Relaxed structures: I4/mmm WSi2(001) on P4/nmm AgLaOS(001)

8 cells of WSi2(001) on 5 of AgLaOS(001), with [1-10] along [120]; the film is strained by +0.0% and +0.0% in the plane and +0.2% along its normal. The learned potential PET-MAD placed the film on the substrate, for up to three pairs of terminations. DFT then relaxed up to 6 Å on each side of the interface, with the rest of the substrate held and the rest of the film rigid, and the same atoms of each slab alone.

The interface (20 Ag, 20 La, 20 O, 20 S, 48 Si and 24 W atoms), relaxed in r2SCAN+rVV10:
152
Lattice="4.0521 8.1043 0 -8.1043 4.0521 0 0 0 43.2" pbc="T T F"
Ag -4.05 4.048 6.964
Ag 0.002 4.048 6.964
Ag -4.05 8.1 6.964
Ag 0.002 8.1 6.964
Ag -4.05 12.152 6.964
S -0.01 2.021 8.167
S -4.062 6.073 8.167
S -0.01 6.073 8.167
S -4.062 10.125 8.167
S -0.01 10.125 8.167
La -6.08 4.052 9.816
La -2.028 4.052 9.816
La 2.024 4.052 9.816
La -2.028 8.104 9.816
La 2.024 8.104 9.816
O -2.027 2.026 11.033
O -4.053 4.051 11.007
O -0.001 4.051 11.007
O -6.079 6.078 11.033
O -2.027 6.078 11.033
O 2.025 6.078 11.033
O -4.053 8.103 11.007
O -0.001 8.103 11.007
O 4.051 8.103 11.007
O -2.027 10.13 11.033
La -4.052 2.026 12.262
La 0 2.026 12.262
La -4.052 6.078 12.262
La 0 6.078 12.262
La -4.052 10.13 12.262
S -6.078 4.052 13.798
S -2.026 4.052 13.798
S 2.026 4.052 13.798
S -2.026 8.104 13.798
S 2.026 8.104 13.798
Ag 0 0 15.536
Ag -2.026 2.026 15.536
Ag -4.052 4.052 15.536
Ag 0 4.052 15.536
Ag -6.078 6.078 15.536
Ag -2.026 6.078 15.536
Ag 2.026 6.078 15.536
Ag -4.052 8.104 15.536
Ag 0 8.104 15.536
Ag -2.026 10.13 15.536
S -4.052 2.026 17.274
S 0 2.026 17.274
S -4.052 6.078 17.274
S 0 6.078 17.274
S -4.052 10.13 17.274
La -6.078 4.052 18.809
La -2.026 4.052 18.809
La 2.026 4.052 18.809
La -2.026 8.104 18.809
La 2.026 8.104 18.809
O -2.027 2.027 19.991
O -4.045 4.057 19.997
O 0.026 4.053 20.029
O -0.032 8.103 20.026
O 4.041 8.099 19.995
O -6.073 6.092 20.07
O -2.033 6.092 20.069
O 2.028 6.064 20.065
O -4.056 8.104 20.125
O -2.035 10.115 20.067
La -4.027 2.038 21.253
La -0.031 2.014 21.259
La -4.045 6.037 21.309
La -0.003 6.078 21.265
La -4.066 10.17 21.306
S -6.086 4.051 22.567
S -1.954 3.982 22.689
S 1.943 8.163 22.671
S 2.02 4.269 23.09
S -2.058 7.905 23.086
Ag -2.083 2.008 24.283
Ag -1.549 5.772 24.484
Ag 1.486 6.394 24.491
Ag -1.817 10.71 24.534
Ag -6.363 5.473 24.551
Si -5.797 7.821 25.196
Si -2.387 8.37 25.201
Si -4.028 6.156 25.299
Si -4.135 10.056 25.319
Si -0.142 0.898 25.959
Si -4.001 3.144 25.96
Si -0.943 4.013 25.976
Si 0.85 8.149 25.974
W 0.966 2.964 27.105
W -4.097 8.101 27.053
W -1.062 9.192 27.112
W -2.073 2.025 27.151
W -6.124 4.042 27.234
W -3.039 5.045 27.195
W -0.045 6.078 27.174
W 2.947 7.105 27.197
Si 1.948 5.043 28.339
Si -2.041 7.106 28.341
Si -5.103 6.045 28.351
Si -3.098 10.154 28.357
Si -0.064 0.965 28.456
Si -4.076 3.084 28.458
Si -1 4.022 28.452
Si 0.908 8.13 28.452
Si -2.073 2.023 29.745
Si 1.006 3.035 29.732
Si -6.125 4.049 29.728
Si -3.087 5.098 29.744
Si -0.046 6.076 29.721
Si 2.991 7.055 29.745
Si -4.1 8.101 29.718
Si -1.099 9.115 29.735
W -0.047 1.01 31.036
W -4.099 3.037 31.036
W -1.06 4.05 31.036
W 1.979 5.063 31.036
W -5.112 6.076 31.036
W -2.073 7.089 31.036
W 0.966 8.102 31.036
W -3.086 10.128 31.036
Si -2.073 2.022 32.325
Si 0.966 3.035 32.325
Si -6.125 4.048 32.325
Si -3.086 5.061 32.325
Si -0.047 6.074 32.325
Si 2.992 7.087 32.325
Si -4.099 8.1 32.325
Si -1.06 9.114 32.325
Si -0.044 1.009 33.63
Si -4.097 3.035 33.63
Si -1.058 4.048 33.63
Si 1.982 5.061 33.63
Si -5.11 6.074 33.63
Si -2.071 7.087 33.63
Si 0.969 8.1 33.63
Si -3.084 10.126 33.63
W -2.071 2.023 34.881
W 0.968 3.036 34.881
W -6.123 4.049 34.881
W -3.084 5.062 34.881
W -0.045 6.075 34.881
W 2.994 7.088 34.881
W -4.097 8.101 34.881
W -1.058 9.114 34.881
Si -0.043 1.009 36.158
Si -4.095 3.035 36.158
Si -1.056 4.048 36.158
Si 1.984 5.061 36.158
Si -5.108 6.074 36.158
Si -2.069 7.087 36.158
Si 0.971 8.1 36.158
Si -3.082 10.127 36.158

The strained slab of I4/mmm WSi2(001) alone (48 Si and 24 W atoms), relaxed in r2SCAN+rVV10:
72
Lattice="4.0521 8.1043 0 -8.1043 4.0521 0 0 0 24" pbc="T T F"
Si -0.131 1.005 6.891
Si -4.183 3.031 6.891
Si -1.144 4.044 6.89
Si 1.895 5.057 6.89
Si -5.197 6.07 6.89
Si -2.157 7.083 6.891
Si 0.882 8.096 6.891
Si -3.17 10.122 6.891
W -2.157 2.018 8.134
W 0.882 3.031 8.134
W -6.21 4.044 8.134
W -3.17 5.057 8.134
W -0.131 6.07 8.134
W 2.908 7.083 8.134
W -4.183 8.096 8.134
W -1.144 9.109 8.134
Si -0.131 1.005 9.397
Si -4.183 3.031 9.397
Si -1.144 4.044 9.397
Si 1.895 5.057 9.397
Si -5.197 6.07 9.397
Si -2.157 7.083 9.397
Si 0.882 8.096 9.397
Si -3.17 10.122 9.397
Si -2.158 2.018 10.695
Si 0.881 3.031 10.695
Si -6.21 4.044 10.695
Si -3.171 5.057 10.695
Si -0.132 6.07 10.695
Si 2.908 7.083 10.695
Si -4.184 8.096 10.695
Si -1.145 9.11 10.695
W -0.132 1.005 12
W -4.184 3.031 12
W -1.145 4.045 12
W 1.895 5.058 12
W -5.197 6.071 12
W -2.158 7.084 12
W 0.882 8.097 12
W -3.171 10.123 12
Si -2.157 2.017 13.29
Si 0.882 3.03 13.29
Si -6.209 4.043 13.29
Si -3.17 5.056 13.29
Si -0.131 6.069 13.29
Si 2.908 7.082 13.29
Si -4.183 8.095 13.29
Si -1.144 9.108 13.29
Si -0.129 1.004 14.595
Si -4.181 3.03 14.595
Si -1.142 4.043 14.595
Si 1.897 5.056 14.595
Si -5.194 6.069 14.595
Si -2.155 7.082 14.595
Si 0.884 8.095 14.595
Si -3.168 10.121 14.595
W -2.156 2.018 15.845
W 0.883 3.031 15.845
W -6.208 4.044 15.845
W -3.169 5.057 15.845
W -0.13 6.07 15.845
W 2.91 7.083 15.845
W -4.182 8.096 15.845
W -1.143 9.109 15.845
Si -0.127 1.004 17.123
Si -4.179 3.03 17.123
Si -1.14 4.043 17.123
Si 1.899 5.056 17.123
Si -5.192 6.069 17.123
Si -2.153 7.082 17.123
Si 0.886 8.095 17.123
Si -3.166 10.121 17.123
